Relaxed structures: P-3m1 ZrTe2(0001) on Fm-3m Co2FeAl(111)

1 cell of ZrTe2(0001) on 1 of Co2FeAl(111), with [2-1-10] along [10-1]; the film is strained by +0.1% and +0.1% in the plane and +0.0% along its normal. The learned potential PET-MAD placed the film on the substrate, for up to three pairs of terminations. DFT then relaxed up to 6 Å on each side of the interface, with the rest of the substrate held and the rest of the film rigid, and the same atoms of each slab alone.

The interface (4 Al, 8 Co, 4 Fe, 4 Te and 2 Zr atoms), relaxed in r2SCAN+rVV10:
22
Lattice="3.9907 0 0 -1.9953 3.456 0 0 0 38.4" pbc="T T F"
Co 0 0 7.287
Al 1.995 1.152 8.102
Co 0 2.304 8.917
Fe 0 0 9.731
Co 1.995 1.152 10.546
Al 0 2.304 11.36
Co 0 0 12.175
Fe 1.995 1.152 12.99
Co 0 2.304 13.804
Al -0.001 0 14.616
Co 1.995 1.153 15.439
Fe -0.001 2.305 16.244
Co -1.994 3.456 17.099
Al 1.995 1.152 17.858
Co -0.002 2.305 18.696
Fe 3.986 0.003 19.52
Te 1.987 1.156 21.036
Zr 3.98 0.006 22.933
Te -0.011 2.31 24.666
Te 1.975 1.164 27.841
Zr 3.98 0.005 29.602
Te -0.016 2.32 31.369

The strained slab of P-3m1 ZrTe2(0001) alone (4 Te and 2 Zr atoms), relaxed in r2SCAN+rVV10:
6
Lattice="3.9907 0 0 -1.9953 3.456 0 0 0 24" pbc="T T F"
Te 2.004 1.154 6.841
Zr 1.999 3.449 8.608
Te 0.006 2.312 10.369
Te 2.005 1.163 13.631
Zr 0.019 0.004 15.392
Te 0.014 2.319 17.159

The interface (4 Al, 8 Co, 4 Fe, 4 Te and 2 Zr atoms), relaxed in r2SCAN+rVV10:
22
Lattice="3.9907 0 0 -1.9953 3.456 0 0 0 38.4" pbc="T T F"
Al 1.995 1.152 7.104
Co 0 2.304 7.918
Fe 0 0 8.733
Co 1.995 1.152 9.547
Al 0 2.304 10.362
Co 0 0 11.177
Fe 1.995 1.152 11.991
Co 0 2.304 12.806
Al 0 0 13.62
Co 1.995 1.155 14.444
Fe 0 2.309 15.251
Co -0.001 0.007 16.059
Al 1.996 1.161 16.907
Co 0 2.316 17.751
Fe 0 0.01 18.387
Co 1.995 1.176 19.408
Te -0.002 0.039 20.921
Zr 1.993 1.191 22.744
Te -0.006 2.347 24.487
Te -0.002 0.04 27.66
Zr 1.992 1.18 29.421
Te 0.003 2.342 31.188

The interface (4 Al, 8 Co, 4 Fe, 4 Te and 2 Zr atoms), relaxed in r2SCAN+rVV10:
22
Lattice="3.9907 0 0 -1.9953 3.456 0 0 0 38.4" pbc="T T F"
Co 1.995 1.152 6.588
Fe 0 2.304 7.402
Co 0 0 8.217
Al 1.995 1.152 9.032
Co 0 2.304 9.846
Fe 0 0 10.661
Co 1.995 1.152 11.475
Al 0 2.304 12.29
Co 0 0 13.105
Fe 1.996 1.152 13.932
Co 0 2.305 14.739
Al 0 0.001 15.522
Co 1.997 1.152 16.354
Fe 0 2.305 17.257
Co 0.001 0.001 17.885
Al 1.997 1.152 18.766
Te 2.01 1.156 21.5
Zr 0.016 2.307 23.29
Te 0.018 0.002 25.031
Te 2.023 1.157 28.259
Zr 0.026 2.297 30.02
Te 0.033 0.003 31.787
